Relaxed crystal structures

YCrNbO7 (R3m), relaxed in r2SCAN+rVV10:
{"group": "R3m", "cell": {"a": 6.168, "c": 14.443}, "sites": [["Y", "3a", 0, 0, 0], ["Cr", "3a", 0, 0, 0.3549], ["Nb", "3a", 0, 0, 0.5434], ["O", "3a", 0, 0, 0.2461], ["O", "9b", 0.1563, 0.8437, 0.5906], ["O", "9b", 0.1947, 0.8053, 0.0753]]}

YCrNbO7 (P2/c), relaxed in r2SCAN+rVV10:
{"group": "P2/c", "cell": {"a": 6.609, "b": 6.288, "c": 7.558, "beta": 110.17}, "sites": [["Y", "2e", 0, 0.0488, 0.25], ["Nb", "2c", 0, 0.5, 0], ["Cr", "2f", 0.5, 0.2904, 0.25], ["O", "2e", 0, 0.4231, 0.25], ["O", "4g", 0.9585, 0.2027, 0.9433], ["O", "4g", 0.3289, 0.4442, 0.0874], ["O", "4g", 0.3621, 0.1406, 0.3408]]}

YCrNbO7 (P21/c), relaxed in r2SCAN+rVV10:
{"group": "P2_1/c", "cell": {"a": 5.805, "b": 4.888, "c": 19.007, "beta": 89.53}, "sites": [["Y", "4e", 0.7257, 0.1564, 0.1228], ["Nb", "4e", 0.7545, 0.5929, 0.252], ["Cr", "4e", 0.2491, 0.218, 0.0588], ["O", "4e", 0.7602, 0.7376, 0.166], ["O", "4e", 0.9649, 0.2692, 0.2171], ["O", "4e", 0.52, 0.2944, 0.2203], ["O", "4e", 0.2814, 0.0029, 0.1274], ["O", "4e", 0.0111, 0.3876, 0.0692], ["O", "4e", 0.4688, 0.4217, 0.0651], ["O", "4e", 0.2538, 0.0579, 0.9835]]}

YCrNbO7 (P-1), relaxed in r2SCAN+rVV10:
{"group": "P-1", "cell": {"a": 5.19, "b": 7.449, "c": 6.676, "alpha": 96.83, "beta": 80.35, "gamma": 91.47}, "sites": [["Y", "2i", 0.1515, 0.8881, 0.1938], ["Nb", "2i", 0.2226, 0.3989, 0.061], ["Cr", "2i", 0.4483, 0.208, 0.409], ["O", "2i", 0.0712, 0.1698, 0.0818], ["O", "2i", 0.5698, 0.3411, 0.9366], ["O", "2i", 0.94, 0.5848, 0.1775], ["O", "2i", 0.3504, 0.3987, 0.3419], ["O", "2i", 0.5356, 0.0645, 0.2014], ["O", "2i", 0.1923, 0.1103, 0.5326], ["O", "2i", 0.6838, 0.2397, 0.5373]]}

YCrNbO7 (P-1), relaxed in r2SCAN+rVV10:
{"group": "P-1", "cell": {"a": 5.113, "b": 7.609, "c": 13.798, "alpha": 88.27, "beta": 99.52, "gamma": 90.84}, "sites": [["Y", "2i", 0.5671, 0.2434, 0.0376], ["Y", "2i", 0.5018, 0.2487, 0.4682], ["Nb", "2i", 0.1269, -0.0071, 0.1202], ["Nb", "2i", 0.1451, 0.4884, 0.1146], ["Cr", "2i", 0.948, 0.9392, 0.3657], ["Cr", "2i", 1.0431, 0.4555, 0.3455], ["O", "2i", 0.2292, 0.0398, 0.984], ["O", "2i", 0.2333, 0.4614, 0.9826], ["O", "2i", 0.455, 0.064, 0.1637], ["O", "2i", 0.4672, 0.414, 0.1637], ["O", "2i", 0.9864, 0.242, 0.12], ["O", "2i", -0.2184, 0.2554, 0.8986], ["O", "2i", 0.2535, -0.0339, 0.4348], ["O", "2i", 0.7462, 0.0961, 0.3725], ["O", "2i", 0.8116, 0.7695, 0.4135], ["O", "2i", -0.0171, 0.9147, 0.2498], ["O", "2i", 0.7649, 0.423, 0.3841], ["O", "2i", 0.1739, 0.2659, 0.3332], ["O", "2i", 0.2785, 0.5445, 0.4291], ["O", "2i", 0.9935, 0.5616, 0.2391]]}

YCrNbO7 (P21/c), relaxed in r2SCAN+rVV10:
{"group": "P2_1/c", "cell": {"a": 7.534, "b": 5.275, "c": 13.099, "beta": 93.75}, "sites": [["Y", "4e", 0.8814, 0.2149, 0.0785], ["Nb", "4e", 0.3958, 0.2333, 0.0318], ["Cr", "4e", 0.2019, 0.5636, 0.2026], ["O", "4e", 0.1674, 0.0915, 0.041], ["O", "4e", 0.3504, 0.5449, 0.9639], ["O", "4e", 0.5812, 0.9887, 0.0861], ["O", "4e", 0.3807, 0.3988, 0.1736], ["O", "4e", 0.0675, 0.5784, 0.0958], ["O", "4e", 0.0982, 0.4143, 0.2895], ["O", "4e", 0.2513, 0.8329, 0.2533]]}

YCrNbO7 (P-1), relaxed in r2SCAN+rVV10:
{"group": "P-1", "cell": {"a": 5.063, "b": 6.942, "c": 8.407, "alpha": 98.67, "beta": 99.38, "gamma": 80.54}, "sites": [["Y", "2i", 0.1281, 0.8936, 0.197], ["Nb", "2i", 0.2794, 0.3842, 0.0497], ["Cr", "2i", 0.5551, 0.1952, 0.3857], ["O", "2i", 0.1712, 0.1406, 0.0524], ["O", "2i", 0.5039, 0.3848, 0.2775], ["O", "2i", 0.5843, 0.3265, 0.939], ["O", "2i", 1.0153, 0.4188, 0.8556], ["O", "2i", 0.2603, 0.1411, 0.3997], ["O", "2i", 0.7124, 1.0041, 0.2801], ["O", "2i", 0.721, 0.247, 0.5641]]}

YCrNbO7 (P21/c), relaxed in r2SCAN+rVV10:
{"group": "P2_1/n", "cell": {"a": 5.127, "b": 16.363, "c": 6.879, "beta": 98.77}, "sites": [["Y", "4e", 0.9125, 0.1002, 0.8627], ["Nb", "4e", 0.7331, 0.0232, 0.3773], ["Cr", "4e", 0.5198, 0.1941, 0.1391], ["O", "4e", 0.8429, 0.0261, 0.1317], ["O", "4e", 0.5682, 0.1374, 0.3437], ["O", "4e", 0.4044, 0.9682, 0.335], ["O", "4e", 0.9529, 0.9275, 0.4426], ["O", "4e", 0.8053, 0.2062, 0.0685], ["O", "4e", 0.335, 0.1422, 0.9651], ["O", "4e", 0.3844, 0.2795, 0.1845]]}

YCrNbO7 (P21/c), relaxed in r2SCAN+rVV10:
{"group": "P2_1/n", "cell": {"a": 5.272, "b": 16.695, "c": 6.772, "beta": 98.42}, "sites": [["Y", "4e", 0.9011, 0.0973, 0.8626], ["Nb", "4e", 0.7331, 0.0186, 0.374], ["Cr", "4e", 0.4444, 0.188, 0.1574], ["O", "4e", 0.8158, 0.0138, 0.1171], ["O", "4e", 0.6136, 0.1349, 0.3405], ["O", "4e", 0.404, 0.9707, 0.3352], ["O", "4e", 0.9583, 0.9292, 0.4438], ["O", "4e", 0.5638, 0.1701, 0.9529], ["O", "4e", 0.1471, 0.158, 0.1262], ["O", "4e", 0.4643, 0.2817, 0.2183]]}

YCrNbO7 (P-1), relaxed in r2SCAN+rVV10:
{"group": "P-1", "cell": {"a": 5.263, "b": 6.824, "c": 8.666, "alpha": 95.28, "beta": 104.84, "gamma": 81.57}, "sites": [["Y", "2i", 0.1776, 0.8762, 0.1907], ["Nb", "2i", 0.2819, 0.3772, 0.0386], ["Cr", "2i", 0.7132, 0.1784, 0.3681], ["O", "2i", 0.1953, 0.1208, 0.027], ["O", "2i", 0.4958, 0.3579, 0.2712], ["O", "2i", 0.5743, 0.3322, 0.9445], ["O", "2i", 0.983, 0.4323, 0.8587], ["O", "2i", 0.5863, 0.9709, 0.3213], ["O", "2i", 0.9858, 0.1544, 0.3082], ["O", "2i", 0.7763, 0.2288, 0.5596]]}

YCrNbO7 (R-3), relaxed in r2SCAN+rVV10:
{"group": "R-3", "cell": {"a": 5.278, "c": 32.01}, "sites": [["Y", "6c", 0, 0, 0.0835], ["Nb", "6c", 0, 0, 0.3409], ["Cr", "6c", 0, 0, 0.2075], ["O", "6c", 0, 0, 0.1569], ["O", "18f", 0.3547, 0.0017, 0.0327], ["O", "18f", 0.4085, 0.3883, 0.1071]]}

YCrNbO7 (P-1), relaxed in r2SCAN+rVV10:
{"group": "P-1", "cell": {"a": 5.319, "b": 7.216, "c": 8.306, "alpha": 70.39, "beta": 99.53, "gamma": 82.06}, "sites": [["Y", "2i", 0.3081, 0.3326, 0.1153], ["Nb", "2i", 0.1524, 0.777, 0.1419], ["Cr", "2i", 0.7389, 0.855, 0.3991], ["O", "2i", 0.1425, 0.0779, 0.0686], ["O", "2i", 0.412, 0.6501, 0.065], ["O", "2i", -0.0099, 0.5598, 0.1424], ["O", "2i", 0.4972, 0.761, 0.3306], ["O", "2i", 1.0184, 0.7561, 0.3617], ["O", "2i", 0.6766, 0.0949, 0.2893], ["O", "2i", 0.7717, 0.8113, 0.6059]]}

LaCrNbO7 (P21/c), no spin, relaxed in r2SCAN+rVV10:
{"group": "P2_1/n", "cell": {"a": 5.058, "b": 17.512, "c": 6.965, "beta": 98.6}, "sites": [["La", "4e", 0.9153, 0.1035, 0.8672], ["Nb", "4e", 0.7336, 0.0226, 0.3764], ["Cr", "4e", 0.4038, 0.1843, 0.1745], ["O", "4e", 0.8231, 0.018, 0.1291], ["O", "4e", 0.5797, 0.1318, 0.3493], ["O", "4e", 0.4006, 0.9717, 0.3373], ["O", "4e", 0.9452, 0.9316, 0.4491], ["O", "4e", 0.4595, 0.1512, 0.9626], ["O", "4e", 0.0856, 0.1725, 0.1741], ["O", "4e", 0.4803, 0.2736, 0.2072]]}

LaCrNbO7 (P-1), no spin, relaxed in r2SCAN+rVV10:
{"group": "P-1", "cell": {"a": 5.095, "b": 7.387, "c": 7.621, "alpha": 96.74, "beta": 84.26, "gamma": 85.05}, "sites": [["La", "2i", 0.0891, 0.8937, 0.2232], ["Nb", "2i", 0.2436, 0.3938, 0.054], ["Cr", "2i", 0.4446, 0.2106, 0.4006], ["O", "2i", 0.115, 0.1677, 0.0676], ["O", "2i", 0.59, 0.337, 0.9388], ["O", "2i", 0.9309, 0.5792, 0.1589], ["O", "2i", 0.3784, 0.3964, 0.3033], ["O", "2i", 0.5836, 0.042, 0.2512], ["O", "2i", 0.1607, 0.1397, 0.4777], ["O", "2i", 0.6298, 0.2472, 0.5556]]}

YCrNbO7 (P-1), no spin, relaxed in r2SCAN+rVV10:
{"group": "P-1", "cell": {"a": 5.012, "b": 7.202, "c": 7.325, "alpha": 98.48, "beta": 84.89, "gamma": 82.8}, "sites": [["Y", "2i", 0.0731, 0.8966, 0.222], ["Nb", "2i", 0.2476, 0.3877, 0.0594], ["Cr", "2i", 0.438, 0.2091, 0.4136], ["O", "2i", 0.1206, 0.158, 0.0734], ["O", "2i", 0.6046, 0.3269, 0.95], ["O", "2i", 0.9292, 0.5937, 0.1655], ["O", "2i", 0.3666, 0.4059, 0.3239], ["O", "2i", 0.6102, 0.045, 0.2537], ["O", "2i", 0.148, 0.1323, 0.4746], ["O", "2i", 0.6107, 0.2392, 0.5853]]}

YCrNbO7 (P-1), relaxed in r2SCAN+rVV10:
{"group": "P-1", "cell": {"a": 4.954, "b": 6.908, "c": 8.949, "alpha": 93.45, "beta": 70.22, "gamma": 80.82}, "sites": [["Y", "2i", -0.0366, 0.8939, 0.1929], ["Nb", "2i", 0.2298, 0.3836, 0.0561], ["Cr", "2i", 0.3587, 0.192, 0.3751], ["O", "2i", 0.1368, 0.1338, 0.044], ["O", "2i", 0.2455, 0.3717, 0.2796], ["O", "2i", 0.6379, 0.3281, 0.9442], ["O", "2i", 0.1446, 0.4184, 0.8573], ["O", "2i", 0.372, -0.0206, 0.2784], ["O", "2i", 0.6942, 0.1892, 0.3614], ["O", "2i", 0.1446, 0.2119, 0.5604]]}

YCrNbO7 (P21/c), relaxed in r2SCAN+rVV10:
{"group": "P2_1/c", "cell": {"a": 8.16, "b": 5.199, "c": 12.896, "beta": 90}, "sites": [["Y", "4e", 0.1985, 0.2925, 0.6897], ["Nb", "4e", 0.0381, 0.2429, 0.9322], ["Cr", "4e", 0.364, 0.7024, 0.8242], ["O", "4e", 0.0025, 0.1235, 0.798], ["O", "4e", 0.2234, 0.4814, 0.8661], ["O", "4e", 0.8923, 0.5256, 0.9329], ["O", "4e", 0.8566, 0.0038, 0.9704], ["O", "4e", 0.3743, 0.6359, 0.7017], ["O", "4e", 0.3029, 0.9979, 0.8317], ["O", "4e", 0.5447, 0.665, 0.875]]}
